Relaxed point defects in Ca3Nb4O12F2 (C2/c)

Each is one defect in a periodic cell, named by the atoms that it adds and removes. Nearby atoms may have rearranged, and its site needn't be the most stable one. Unless it was free, the lattice is the bulk crystal's, which may come from another functional.

One F vacancy (Ca24F15Nb32O96, charge +1), loosely relaxed in r2SCAN:
167
Lattice="0 -11.436 0 0.0079 -5.718 -10.4821 17.7481 2.859 0.0796" pbc="T T T"
O 1.467 -13.921 -10.384
O 6.079 -11.073 -10.355
F 8.936 -8.583 -10.42
O 1.468 -8.209 -10.379
O 6.055 -5.36 -10.368
O 16.428 -9.08 -9.95
O 11.533 -11.921 -9.924
O 11.529 -6.258 -9.936
O 16.413 -3.354 -9.941
O 3.663 -15.071 -9.815
O 3.913 -12.238 -9.805
O 3.661 -9.352 -9.807
O 3.885 -6.507 -9.807
Nb 12.689 -13.2 -9.378
Nb 15.281 -10.354 -9.391
Nb 12.72 -7.508 -9.382
Nb 15.272 -4.634 -9.385
Ca 0.008 -10.128 -9.183
Ca 17.752 -12.989 -9.091
Ca 7.458 -12.837 -9.127
Ca 10.191 -10.075 -9.111
Ca 7.561 -7.22 -9.137
Ca 10.329 -4.465 -9.054
Nb 2.484 -13.207 -8.886
Nb 5.05 -10.332 -8.859
Nb 2.477 -7.492 -8.877
Nb 5.047 -4.628 -8.868
O 14.092 -12.212 -8.46
O 13.869 -9.361 -8.473
O 14.112 -6.497 -8.465
O 13.851 -3.647 -8.47
O 6.212 -14.785 -8.347
O 1.345 -11.928 -8.324
O 6.238 -9.081 -8.324
O 1.336 -6.212 -8.323
F 8.937 -14.288 -8.159
F 8.792 -11.433 -7.853
O 16.293 -11.059 -7.886
O 11.705 -8.196 -7.874
F 8.857 -5.765 -7.854
O 16.292 -5.336 -7.881
O 11.691 -2.499 -7.877
O 1.463 -14.668 -7.766
O 1.451 -8.944 -7.758
F 8.934 -8.566 -7.755
O 6.071 -6.082 -7.755
O 6.034 -11.797 -7.736
O 11.511 -10.923 -7.324
O 16.433 -8.076 -7.333
O 11.553 -5.227 -7.257
O 16.422 -2.359 -7.322
O 3.647 -13.521 -7.182
O 3.872 -10.647 -7.18
O 3.663 -7.799 -7.183
O 3.884 -4.939 -7.181
Nb 15.282 -12.515 -6.762
Nb 12.701 -9.676 -6.775
Nb 15.293 -6.801 -6.765
Nb 12.73 -3.946 -6.744
Ca 0.004 -12.733 -6.554
Ca 0.008 -7.02 -6.552
Ca 7.555 -4.236 -6.595
Ca 10.19 -12.76 -6.543
Ca 7.555 -9.915 -6.491
Ca 10.195 -7.102 -6.457
Nb 2.465 -9.652 -6.26
Nb 2.476 -3.939 -6.263
Nb 5.038 -12.538 -6.235
Nb 5.062 -6.802 -6.246
O 13.874 -7.8 -5.856
O 13.871 -2.08 -5.853
O 14.099 -10.666 -5.839
O 14.119 -4.948 -5.827
O 1.327 -10.929 -5.69
O 6.265 -8.037 -5.704
O 1.333 -5.214 -5.699
O 6.236 -2.354 -5.729
O 11.7 -8.966 -5.268
O 16.305 -6.097 -5.261
F 8.939 -2.874 -5.324
O 16.293 -0.374 -5.26
F 8.828 -11.413 -5.235
F 8.801 -5.708 -5.238
O 6.044 -5.304 -5.157
O 11.721 -3.242 -5.238
O 1.456 -13.916 -5.141
O 6.048 -11.068 -5.135
O 1.471 -8.184 -5.137
F 8.939 -8.599 -5.046
O 11.507 -11.943 -4.709
O 16.415 -9.071 -4.708
O 11.512 -6.243 -4.677
O 16.44 -3.365 -4.696
O 3.65 -9.345 -4.568
O 3.651 -3.624 -4.564
O 3.885 -12.217 -4.542
O 3.902 -6.498 -4.549
Nb 12.717 -7.49 -4.17
Nb 12.699 -1.749 -4.155
Nb 15.272 -10.347 -4.141
Nb 15.292 -4.634 -4.132
Ca 7.566 -7.226 -3.853
Ca 0.005 -4.414 -3.933
Ca 10.179 -4.355 -3.924
Ca 7.564 -1.52 -3.941
Ca 10.218 -10.094 -3.846
Ca 17.745 -7.276 -3.838
Nb 5.026 -10.356 -3.644
Nb 2.489 -7.49 -3.632
Nb 5.053 -4.616 -3.637
Nb 2.463 -1.784 -3.632
O 13.861 -9.358 -3.214
O 14.098 -6.491 -3.217
O 13.89 -3.622 -3.226
O 14.108 -0.761 -3.229
O 1.324 -11.941 -3.069
O 6.228 -9.099 -3.129
O 1.348 -6.213 -3.07
O 6.24 -3.364 -3.092
O 11.693 -8.205 -2.67
F 8.837 -5.72 -2.621
O 16.298 -5.356 -2.632
F 8.946 -2.849 -2.603
O 11.729 -2.425 -2.618
F 8.821 -0.048 -2.629
O 16.295 0.384 -2.642
O 6.074 -11.803 -2.501
O 1.471 -8.951 -2.521
O 6.064 -6.084 -2.516
O 1.462 -3.243 -2.519
F 8.929 -8.559 -2.217
O 16.402 -8.086 -2.076
O 11.528 -5.15 -2.119
O 16.423 -2.354 -2.082
O 11.518 0.513 -2.059
O 3.883 -10.669 -1.939
O 3.685 -7.817 -1.937
O 3.895 -4.947 -1.929
O 3.657 -2.099 -1.944
Nb 12.68 -9.65 -1.52
Nb 15.258 -6.81 -1.517
Nb 12.721 -3.918 -1.536
Nb 15.275 -1.078 -1.534
Ca 7.444 -10.069 -1.39
Ca 0.006 -7.023 -1.313
Ca 10.318 -6.945 -1.328
Ca 7.558 -4.217 -1.299
Ca 10.192 -1.339 -1.257
Ca 17.743 1.55 -1.218
Nb 2.475 -9.668 -1.016
Nb 5.086 -6.827 -1.013
Nb 2.483 -3.955 -1.019
Nb 5.046 -1.109 -1.006
O 13.833 -7.802 -0.594
O 14.101 -4.944 -0.61
O 13.875 -2.082 -0.606
O 14.074 0.785 -0.592
O 1.324 -10.937 -0.458
O 6.335 -8.055 -0.499
O 1.337 -5.227 -0.454
O 6.241 -2.355 -0.468
O 11.591 -8.909 -0.052
O 16.278 -6.106 -0.017
F 8.831 -5.809 0.003
O 11.71 -3.254 -0.012
O 16.283 -0.364 -0.028
F 8.853 0.187 0.001

One O vacancy (Ca24F16Nb32O95, charge +2), loosely relaxed in r2SCAN:
167
Lattice="0 -11.436 0 0.0079 -5.718 -10.4821 17.7481 2.859 0.0796" pbc="T T T"
F 8.963 -14.234 -10.418
O 1.527 -13.92 -10.408
O 6.071 -11.04 -10.404
F 8.948 -8.536 -10.411
O 1.422 -8.234 -10.405
O 6.008 -5.31 -10.358
O 11.519 -11.947 -9.913
O 16.413 -9.086 -9.941
O 11.511 -6.216 -9.919
O 16.422 -3.35 -9.944
O 3.714 -15.068 -9.757
O 3.877 -12.2 -9.819
O 3.633 -9.348 -9.8
O 3.815 -6.562 -9.826
Nb 12.694 -13.209 -9.381
Nb 15.263 -10.364 -9.382
Nb 12.7 -7.468 -9.388
Nb 15.272 -4.626 -9.383
Ca 7.658 -12.744 -9.246
Ca 17.726 -12.998 -9.093
Ca 10.241 -10.023 -9.1
Ca 17.68 -7.315 -9.107
Ca 7.608 -7.191 -9.12
Ca 10.206 -4.333 -9.096
Nb 4.663 -5.08 -9.007
Nb 2.485 -13.195 -8.87
Nb 5.063 -10.342 -8.888
Nb 2.333 -7.677 -8.816
O 14.101 -12.21 -8.461
O 13.879 -9.358 -8.457
O 14.109 -6.48 -8.458
O 13.869 -3.631 -8.454
O 1.327 -11.941 -8.307
O 6.238 -9.086 -8.342
O 1.319 -6.277 -8.327
F 8.835 -11.395 -7.855
O 16.308 -11.084 -7.903
O 11.708 -8.199 -7.88
O 16.312 -5.352 -7.904
O 11.655 -2.504 -7.89
O 1.474 -14.685 -7.782
F 8.674 -14.275 -7.849
O 6.027 -11.864 -7.827
F 8.939 -8.529 -7.786
O 6.062 -5.91 -7.756
F 8.839 -5.721 -7.821
O 1.423 -9.025 -7.725
O 11.527 -10.922 -7.301
O 16.416 -8.083 -7.312
O 11.521 -5.209 -7.298
O 16.42 -2.372 -7.321
O 3.669 -13.526 -7.197
O 3.888 -10.651 -7.185
O 3.692 -7.785 -7.215
O 3.85 -4.939 -7.182
Nb 15.274 -12.527 -6.765
Nb 12.711 -9.667 -6.765
Nb 15.273 -6.795 -6.765
Nb 12.703 -3.953 -6.763
Ca 10.192 -12.778 -6.515
Ca 7.597 -9.901 -6.523
Ca 17.707 -9.887 -6.473
Ca 10.23 -7.079 -6.477
Ca 7.62 -4.293 -6.456
Ca 17.691 -4.167 -6.433
Nb 5.065 -12.533 -6.269
Nb 2.511 -9.702 -6.192
Nb 5.055 -6.781 -6.226
Nb 2.432 -3.914 -6.232
O 14.109 -10.669 -5.838
O 13.881 -7.794 -5.839
O 14.107 -4.95 -5.836
O 6.258 -2.39 -5.84
O 13.867 -2.074 -5.846
O 6.264 -8.024 -5.746
O 1.311 -5.208 -5.693
O 1.369 -10.968 -5.646
O 11.71 -8.953 -5.256
O 16.319 -6.064 -5.287
O 16.311 -0.364 -5.284
O 1.465 -13.893 -5.152
F 8.818 -11.425 -5.241
O 6.05 -11.046 -5.182
F 8.936 -8.598 -5.165
O 1.508 -8.184 -5.168
F 8.839 -5.721 -5.199
O 11.716 -3.246 -5.248
F 8.968 -2.901 -5.208
O 6.054 -5.331 -5.121
O 11.498 -11.957 -4.697
O 16.42 -9.076 -4.7
O 11.527 -6.229 -4.674
O 16.405 -3.346 -4.682
O 3.911 -12.237 -4.552
O 3.894 -6.508 -4.577
O 3.658 -3.644 -4.562
O 3.675 -9.355 -4.55
Nb 12.694 -1.761 -4.15
Nb 15.271 -10.357 -4.144
Nb 12.71 -7.486 -4.146
Nb 15.265 -4.636 -4.133
Ca 7.625 -1.521 -3.958
Ca 10.202 -10.082 -3.873
Ca 17.694 -7.287 -3.851
Ca 7.595 -7.222 -3.891
Ca 10.229 -4.363 -3.855
Ca 17.702 -1.552 -3.829
Nb 5.083 -10.352 -3.642
Nb 2.48 -7.486 -3.638
Nb 5.054 -4.627 -3.611
Nb 2.481 -1.779 -3.635
O 13.88 -9.357 -3.219
O 14.114 -6.485 -3.221
O 13.873 -3.633 -3.215
O 14.104 -0.764 -3.226
O 1.353 -11.941 -3.054
O 6.256 -9.105 -3.078
O 1.33 -6.229 -3.07
O 6.235 -3.362 -3.093
O 16.312 -5.363 -2.659
O 16.315 0.354 -2.664
O 6.092 -11.862 -2.591
F 8.799 -11.433 -2.603
O 1.469 -8.989 -2.569
O 11.717 -8.189 -2.631
F 8.809 -5.714 -2.599
F 8.945 -2.819 -2.574
O 11.707 -2.465 -2.631
F 8.946 -8.543 -2.544
O 6.037 -6.139 -2.519
O 1.495 -3.262 -2.543
O 16.411 -8.088 -2.076
O 11.527 -5.19 -2.06
O 16.411 -2.368 -2.062
O 11.517 0.519 -2.074
O 3.935 -10.669 -1.916
O 3.661 -7.825 -1.943
O 3.884 -4.966 -1.934
O 3.679 -2.114 -1.939
Nb 12.7 -9.666 -1.527
Nb 15.267 -6.805 -1.518
Nb 12.709 -3.934 -1.522
Nb 15.264 -1.08 -1.525
Ca 7.604 -9.879 -1.254
Ca 10.233 -7.041 -1.272
Ca 7.601 -4.164 -1.292
Ca 10.196 -1.321 -1.256
Ca 17.709 -4.178 -1.219
Ca 17.711 1.56 -1.233
Nb 2.467 -9.639 -1.069
Nb 5.104 -1.11 -1.125
Nb 5.065 -6.833 -0.994
Nb 2.468 -3.985 -1.029
O 13.866 -7.789 -0.59
O 14.106 -4.949 -0.601
O 13.868 -2.068 -0.594
O 14.102 0.774 -0.597
O 1.365 -10.921 -0.454
O 1.317 -5.24 -0.455
O 6.262 -2.312 -0.457
O 6.218 -8.077 -0.336
O 11.703 -8.96 -0.016
O 16.312 -6.083 -0.041
F 8.874 -5.606 -0.011
O 11.711 -3.224 -0.014
O 16.293 -0.358 -0.036
F 8.799 0.067 0.036

One O vacancy (Ca24F16Nb32O95, charge +1, atomic moments summing to 0.9 μB), loosely relaxed in r2SCAN:
167
Lattice="0 -11.436 0 0.0079 -5.718 -10.4821 17.7481 2.859 0.0796" pbc="T T T"
F 8.952 -14.243 -10.42
O 1.516 -13.927 -10.4
O 6.092 -11.069 -10.383
F 8.96 -8.538 -10.415
O 1.46 -8.221 -10.374
O 6.008 -5.454 -10.388
O 3.818 -6.608 -10.028
O 11.52 -11.944 -9.919
O 16.424 -9.071 -9.932
O 11.512 -6.216 -9.923
O 16.422 -3.347 -9.947
O 3.885 -12.219 -9.807
O 3.66 -9.36 -9.785
O 3.668 -15.117 -9.747
Nb 12.695 -13.204 -9.385
Nb 15.272 -10.348 -9.383
Nb 12.7 -7.468 -9.389
Nb 15.276 -4.622 -9.384
Ca 7.644 -12.751 -9.252
Ca 7.57 -7.18 -9.15
Ca 17.74 -12.986 -9.097
Ca 10.232 -10.017 -9.103
Ca 17.737 -7.269 -9.098
Ca 10.194 -4.33 -9.102
Nb 4.61 -5.14 -8.971
Nb 2.485 -13.212 -8.871
Nb 5.068 -10.35 -8.884
Nb 2.447 -7.548 -8.812
O 14.097 -12.205 -8.461
O 13.878 -9.35 -8.458
O 14.105 -6.476 -8.46
O 13.865 -3.628 -8.46
O 1.339 -11.938 -8.315
O 6.237 -9.085 -8.332
O 1.315 -6.234 -8.327
F 8.67 -14.278 -7.85
F 8.836 -11.395 -7.862
O 16.298 -11.068 -7.892
O 11.704 -8.196 -7.883
O 16.304 -5.337 -7.893
O 11.652 -2.499 -7.894
O 1.454 -14.671 -7.758
O 6.039 -11.877 -7.821
F 8.933 -8.521 -7.794
F 8.828 -5.719 -7.832
O 1.467 -8.966 -7.742
O 6.052 -5.904 -7.731
O 11.525 -10.921 -7.306
O 16.427 -8.07 -7.32
O 11.516 -5.205 -7.303
O 16.415 -2.364 -7.327
O 3.669 -13.539 -7.196
O 3.897 -10.666 -7.184
O 3.698 -7.799 -7.165
O 3.818 -4.974 -7.073
Nb 15.274 -12.52 -6.767
Nb 12.709 -9.666 -6.767
Nb 15.278 -6.793 -6.769
Nb 12.701 -3.951 -6.768
Ca 10.185 -12.775 -6.519
Ca 7.588 -9.891 -6.525
Ca 17.732 -9.881 -6.475
Ca 10.214 -7.074 -6.488
Ca 7.591 -4.295 -6.463
Ca 17.721 -4.157 -6.445
Nb 5.062 -12.536 -6.272
Nb 2.504 -9.683 -6.235
Nb 5.056 -6.759 -6.192
Nb 2.428 -3.923 -6.218
O 13.861 -2.07 -5.851
O 14.104 -10.664 -5.837
O 13.878 -7.792 -5.845
O 14.102 -4.946 -5.84
O 6.258 -2.391 -5.831
O 1.35 -10.944 -5.678
O 6.279 -8.007 -5.741
O 1.285 -5.205 -5.668
O 11.71 -8.958 -5.256
O 16.306 -6.075 -5.276
O 11.715 -3.246 -5.251
O 16.298 -0.37 -5.273
F 8.821 -11.418 -5.246
O 6.049 -11.042 -5.197
F 8.944 -8.592 -5.163
F 8.834 -5.716 -5.208
F 8.97 -2.904 -5.219
O 1.449 -13.894 -5.124
O 1.486 -8.19 -5.148
O 6.056 -5.327 -5.083
O 11.496 -11.958 -4.699
O 16.421 -9.075 -4.705
O 11.524 -6.231 -4.684
O 16.405 -3.346 -4.69
O 3.901 -12.228 -4.571
O 3.672 -9.344 -4.572
O 3.901 -6.509 -4.529
O 3.646 -3.641 -4.54
Nb 12.71 -7.486 -4.152
Nb 12.694 -1.759 -4.153
Nb 15.276 -10.353 -4.143
Nb 15.27 -4.634 -4.137
Ca 7.62 -1.523 -3.968
Ca 10.192 -10.079 -3.865
Ca 17.723 -7.285 -3.853
Ca 7.582 -7.225 -3.885
Ca 10.224 -4.368 -3.864
Ca 17.716 -1.544 -3.823
Nb 5.073 -10.343 -3.659
Nb 2.469 -7.497 -3.628
Nb 5.033 -4.614 -3.578
Nb 2.488 -1.77 -3.626
O 13.877 -9.354 -3.222
O 14.109 -6.487 -3.221
O 13.869 -3.634 -3.222
O 14.101 -0.765 -3.225
O 1.355 -11.927 -3.053
O 6.244 -9.091 -3.086
O 1.327 -6.229 -3.062
O 6.236 -3.353 -3.095
O 16.306 0.367 -2.652
O 6.108 -11.841 -2.621
F 8.81 -11.45 -2.608
O 11.711 -8.191 -2.639
F 8.826 -5.735 -2.609
O 16.303 -5.349 -2.65
F 8.951 -2.836 -2.583
O 11.708 -2.464 -2.632
O 1.466 -8.982 -2.545
F 8.931 -8.566 -2.534
O 6.051 -6.125 -2.494
O 1.464 -3.237 -2.517
O 16.416 -8.082 -2.076
O 11.528 -5.194 -2.064
O 16.408 -2.364 -2.062
O 11.521 0.517 -2.075
O 3.92 -10.668 -1.964
O 3.697 -2.144 -1.99
O 3.659 -7.829 -1.929
O 3.891 -4.956 -1.899
Nb 12.7 -9.664 -1.531
Nb 15.273 -6.801 -1.52
Nb 12.708 -3.936 -1.527
Nb 15.267 -1.075 -1.521
Ca 10.226 -7.059 -1.271
Ca 7.601 -4.195 -1.304
Ca 10.19 -1.328 -1.259
Ca 7.547 -9.912 -1.244
Ca 17.729 -4.169 -1.21
Ca 17.747 1.549 -1.222
Nb 2.487 -9.667 -1.059
Nb 5.163 -1.162 -1.146
Nb 5.061 -6.839 -0.988
Nb 2.46 -3.941 -1.003
O 13.864 -7.783 -0.594
O 14.107 -4.937 -0.601
O 13.867 -2.063 -0.595
O 14.1 0.779 -0.597
O 1.347 -10.926 -0.459
O 1.321 -5.226 -0.455
O 6.304 -2.398 -0.493
O 6.207 -8.097 -0.336
O 11.699 -8.956 -0.022
O 16.305 -6.078 -0.033
F 8.884 -5.618 -0.015
O 11.714 -3.226 -0.015
O 16.292 -0.359 -0.027
F 8.811 0.067 0.026

One Ca vacancy (Ca23F16Nb32O96, charge -2), relaxed in r2SCAN:
167
Lattice="0 -11.436 0 0.0079 -5.718 -10.4821 17.7481 2.859 0.0796" pbc="T T T"
O 6.004 -5.273 -10.451
O 11.729 -14.725 -10.427
O 1.433 -13.934 -10.362
O 6.012 -11.014 -10.433
F 8.963 -8.6 -10.41
O 1.453 -8.219 -10.355
O 16.43 -9.079 -9.956
O 11.505 -11.983 -9.936
O 3.849 -6.508 -9.85
O 11.513 -6.253 -9.943
O 16.436 -3.364 -9.949
O 3.621 -15.07 -9.794
O 3.876 -12.224 -9.805
O 3.647 -9.346 -9.797
Nb 12.705 -13.215 -9.372
Nb 15.282 -10.352 -9.392
Nb 12.705 -7.486 -9.386
Nb 15.29 -4.64 -9.389
Ca 0.023 -15.847 -9.178
Ca 0.028 -10.127 -9.181
Ca 7.588 -13.008 -9.088
Ca 10.183 -10.108 -9.118
Ca 7.593 -7.249 -9.131
Ca 10.094 -4.387 -9.052
Nb 2.48 -13.219 -8.881
Nb 5.055 -10.354 -8.88
Nb 2.499 -7.485 -8.866
Nb 5.084 -4.6 -8.855
O 14.121 -12.203 -8.47
O 13.889 -9.361 -8.456
O 14.115 -6.489 -8.462
O 13.9 -3.643 -8.464
O 6.185 -14.736 -8.391
O 6.251 -9.109 -8.356
O 1.329 -11.937 -8.329
O 1.34 -6.205 -8.325
F 8.972 -5.969 -7.958
F 9.093 -14.163 -7.897
O 16.301 -11.043 -7.883
O 5.954 -6.199 -7.901
O 16.305 -5.337 -7.881
O 6.028 -11.829 -7.797
F 8.792 -11.427 -7.847
F 8.966 -8.649 -7.795
O 11.742 -8.17 -7.845
O 11.795 -2.416 -7.793
O 1.435 -14.666 -7.743
O 1.432 -8.938 -7.745
O 11.522 -10.9 -7.318
O 16.435 -8.073 -7.331
O 11.542 -5.183 -7.307
O 16.436 -2.351 -7.328
O 3.61 -13.523 -7.175
O 3.859 -10.627 -7.197
O 3.617 -7.785 -7.158
O 3.887 -4.911 -7.165
Nb 15.289 -12.512 -6.767
Nb 12.711 -9.66 -6.763
Nb 15.289 -6.8 -6.762
Nb 12.726 -3.946 -6.756
Ca 0.025 -7.019 -6.557
Ca 10.155 -12.765 -6.513
Ca 0.02 -12.737 -6.55
Ca 7.552 -9.929 -6.538
Ca 10.177 -7.09 -6.485
Nb 5.03 -12.515 -6.259
Nb 2.472 -9.636 -6.258
Nb 5.097 -6.758 -6.285
Nb 2.479 -3.934 -6.254
O 14.114 -10.662 -5.84
O 6.246 -8.052 -5.757
O 13.891 -7.801 -5.835
O 14.144 -4.949 -5.846
O 13.905 -2.067 -5.828
O 1.329 -10.927 -5.706
O 1.328 -5.214 -5.7
O 6.163 -2.286 -5.635
O 16.305 -6.109 -5.254
O 16.304 -0.373 -5.261
F 8.787 -11.387 -5.235
O 5.992 -10.989 -5.199
O 11.728 -8.985 -5.222
F 8.928 -8.641 -5.184
F 8.901 -5.858 -5.159
O 6.026 -5.364 -5.153
O 11.79 -3.304 -5.183
O 1.442 -13.923 -5.12
O 1.426 -8.207 -5.115
F 9.134 -2.688 -5.079
O 11.523 -11.962 -4.694
O 16.425 -9.076 -4.701
O 11.567 -6.239 -4.694
O 16.437 -3.364 -4.702
O 3.845 -12.19 -4.562
O 3.625 -9.332 -4.551
O 3.839 -6.502 -4.579
O 3.634 -3.617 -4.549
Nb 15.28 -10.352 -4.136
Nb 12.713 -7.501 -4.134
Nb 15.289 -4.637 -4.14
Nb 12.701 -1.776 -4.141
Ca 7.556 -7.197 -3.96
Ca 10.093 -4.389 -3.966
Ca 0.025 -10.127 -3.925
Ca 10.165 -10.103 -3.891
Ca 0.019 -4.407 -3.93
Ca 7.577 -1.578 -3.941
Nb 5.045 -10.336 -3.652
Nb 5.073 -4.628 -3.674
Nb 2.479 -7.482 -3.638
Nb 2.482 -1.773 -3.63
O 13.875 -9.37 -3.205
O 14.118 -6.494 -3.217
O 13.889 -3.649 -3.208
O 14.12 -0.774 -3.225
O 1.324 -11.935 -3.075
O 6.231 -9.086 -3.109
O 1.324 -6.208 -3.075
O 6.247 -3.394 -3.067
O 6.027 -11.829 -2.581
F 8.803 -11.466 -2.631
F 8.945 -8.55 -2.59
O 11.728 -8.16 -2.584
O 6.018 -6.121 -2.561
F 8.773 -5.721 -2.573
O 16.302 -5.345 -2.634
O 11.752 -2.416 -2.574
O 16.302 0.38 -2.638
O 1.441 -8.942 -2.494
O 1.44 -3.222 -2.496
F 8.943 -2.865 -2.518
O 16.423 -8.084 -2.081
O 11.479 -5.173 -2.089
O 16.425 -2.361 -2.088
O 11.493 0.539 -2.068
O 3.864 -10.649 -1.954
O 3.87 -4.928 -1.955
O 3.636 -7.805 -1.934
O 3.647 -2.083 -1.94
Nb 12.683 -9.662 -1.499
Nb 15.276 -6.81 -1.521
Nb 12.685 -3.952 -1.532
Nb 15.275 -1.089 -1.528
Ca 7.551 -9.913 -1.319
Ca 10.148 -7.054 -1.264
Ca 0.02 -7.028 -1.314
Ca 7.556 -4.201 -1.273
Ca 0.024 -1.32 -1.304
Ca 10.161 -1.335 -1.258
Nb 2.476 -9.665 -1.008
Nb 5.051 -6.799 -1.027
Nb 2.485 -3.941 -1.015
Nb 5.061 -1.064 -1.028
O 13.874 -7.803 -0.593
O 14.094 -4.953 -0.602
O 13.884 -2.08 -0.59
O 14.101 0.765 -0.602
O 1.319 -10.943 -0.464
O 6.256 -8.03 -0.495
O 1.339 -5.226 -0.46
O 6.255 -2.304 -0.478
F 8.928 -8.614 0.01
O 16.289 -6.102 -0.018
F 8.797 -5.707 0.032
O 11.731 -3.277 0.023
O 16.297 -0.383 -0.026
F 8.77 0.026 -0.032

One Ca vacancy (Ca23F16Nb32O96, charge -1, atomic moments summing to 0.8 μB), loosely relaxed in r2SCAN:
167
Lattice="0 -11.436 0 0.0079 -5.718 -10.4821 17.7481 2.859 0.0796" pbc="T T T"
O 6.002 -5.272 -10.454
O 11.73 -14.727 -10.421
O 1.443 -13.93 -10.372
O 6.009 -11.011 -10.443
F 8.968 -8.605 -10.414
O 1.451 -8.212 -10.362
O 16.429 -9.076 -9.952
O 11.504 -11.985 -9.932
O 11.51 -6.254 -9.939
O 16.434 -3.361 -9.945
O 3.631 -15.076 -9.804
O 3.876 -12.229 -9.809
O 3.647 -9.343 -9.797
O 3.863 -6.51 -9.837
Nb 12.706 -13.215 -9.368
Nb 15.278 -10.351 -9.391
Nb 12.705 -7.485 -9.383
Nb 15.286 -4.639 -9.387
Ca 0.006 -10.125 -9.176
Ca 7.614 -12.999 -9.088
Ca 17.751 -12.986 -9.1
Ca 10.195 -10.11 -9.116
Ca 7.619 -7.256 -9.135
Ca 10.098 -4.392 -9.05
Nb 2.469 -13.214 -8.88
Nb 5.059 -10.356 -8.884
Nb 2.487 -7.49 -8.87
Nb 5.076 -4.605 -8.865
O 14.122 -12.201 -8.469
O 13.889 -9.359 -8.452
O 14.115 -6.486 -8.46
O 13.899 -3.642 -8.461
O 6.183 -14.725 -8.395
O 6.25 -9.102 -8.361
O 1.328 -11.932 -8.324
O 1.342 -6.204 -8.325
F 9.09 -14.169 -7.894
O 16.304 -11.048 -7.889
O 5.973 -6.184 -7.903
F 8.962 -5.964 -7.949
O 16.309 -5.343 -7.886
O 1.441 -14.67 -7.754
O 6.028 -11.83 -7.805
F 8.795 -11.426 -7.844
F 8.968 -8.648 -7.797
O 11.743 -8.168 -7.841
O 11.797 -2.413 -7.787
O 1.439 -8.939 -7.748
O 11.521 -10.899 -7.312
O 16.433 -8.074 -7.325
O 11.539 -5.181 -7.304
O 16.438 -2.351 -7.323
O 3.617 -13.523 -7.181
O 3.861 -10.63 -7.2
O 3.623 -7.79 -7.161
O 3.896 -4.911 -7.17
Nb 15.286 -12.512 -6.766
Nb 12.71 -9.659 -6.759
Nb 15.283 -6.8 -6.76
Nb 12.725 -3.946 -6.753
Ca 0.006 -7.018 -6.554
Ca 10.16 -12.769 -6.511
Ca 7.566 -9.929 -6.538
Ca 17.747 -9.878 -6.466
Ca 10.18 -7.087 -6.482
Nb 5.029 -12.511 -6.264
Nb 2.47 -9.644 -6.257
Nb 5.083 -6.772 -6.301
Nb 2.473 -3.932 -6.26
O 14.113 -10.664 -5.838
O 6.244 -8.045 -5.761
O 13.891 -7.801 -5.831
O 14.143 -4.951 -5.845
O 13.907 -2.068 -5.824
O 1.328 -10.929 -5.701
O 1.335 -5.216 -5.699
O 6.168 -2.293 -5.643
O 16.309 -6.1 -5.26
O 16.308 -0.365 -5.267
F 8.785 -11.39 -5.233
O 5.991 -10.988 -5.206
O 11.727 -8.983 -5.219
F 8.928 -8.643 -5.185
F 8.884 -5.857 -5.161
O 11.791 -3.305 -5.179
O 1.45 -13.922 -5.128
O 1.439 -8.198 -5.123
O 6.007 -5.369 -5.142
F 9.127 -2.701 -5.09
O 11.52 -11.964 -4.69
O 16.421 -9.074 -4.697
O 11.56 -6.241 -4.689
O 16.437 -3.362 -4.698
O 3.846 -12.191 -4.567
O 3.633 -9.328 -4.556
O 3.857 -6.489 -4.583
O 3.642 -3.616 -4.551
Nb 15.275 -10.352 -4.133
Nb 12.712 -7.5 -4.13
Nb 15.285 -4.635 -4.138
Nb 12.701 -1.776 -4.137
Ca 7.574 -7.211 -3.953
Ca 10.097 -4.395 -3.972
Ca 0.001 -10.127 -3.926
Ca 10.173 -10.106 -3.891
Ca 0.002 -4.406 -3.932
Ca 7.599 -1.572 -3.946
Nb 5.046 -10.335 -3.653
Nb 2.479 -7.483 -3.638
Nb 5.046 -4.617 -3.641
Nb 2.474 -1.765 -3.633
O 13.873 -9.369 -3.202
O 14.118 -6.491 -3.217
O 13.889 -3.648 -3.204
O 14.121 -0.772 -3.224
O 1.323 -11.93 -3.072
O 6.233 -9.087 -3.103
O 1.334 -6.205 -3.072
O 6.243 -3.387 -3.062
O 6.026 -11.838 -2.59
F 8.802 -11.466 -2.629
F 8.95 -8.554 -2.588
O 11.73 -8.159 -2.579
O 6.012 -6.126 -2.568
F 8.769 -5.727 -2.573
O 16.305 -5.35 -2.64
O 11.754 -2.415 -2.57
O 16.304 0.376 -2.642
O 1.445 -8.943 -2.509
O 1.444 -3.225 -2.503
F 8.942 -2.864 -2.523
O 16.421 -8.082 -2.077
O 11.474 -5.17 -2.087
O 16.427 -2.361 -2.085
O 11.49 0.541 -2.064
O 3.869 -10.651 -1.954
O 3.64 -7.806 -1.939
O 3.87 -4.929 -1.946
O 3.646 -2.083 -1.943
Nb 12.683 -9.663 -1.494
Nb 15.271 -6.809 -1.52
Nb 12.684 -3.953 -1.529
Nb 15.272 -1.091 -1.526
Ca 7.569 -9.916 -1.319
Ca 10.156 -7.053 -1.263
Ca 0.001 -7.026 -1.314
Ca 7.582 -4.206 -1.268
Ca 0.001 -1.316 -1.305
Ca 10.168 -1.334 -1.26
Nb 2.47 -9.666 -1.02
Nb 5.051 -6.801 -1.026
Nb 2.471 -3.936 -1.014
Nb 5.062 -1.064 -1.04
O 13.874 -7.805 -0.59
O 14.093 -4.956 -0.601
O 13.885 -2.081 -0.586
O 14.101 0.762 -0.6
O 1.325 -10.943 -0.462
O 6.249 -8.038 -0.477
O 1.339 -5.227 -0.454
O 6.254 -2.31 -0.487
F 8.927 -8.613 0.011
O 16.293 -6.094 -0.025
F 8.797 -5.709 0.035
O 11.733 -3.277 0.027
O 16.299 -0.376 -0.03
F 8.768 0.02 -0.029
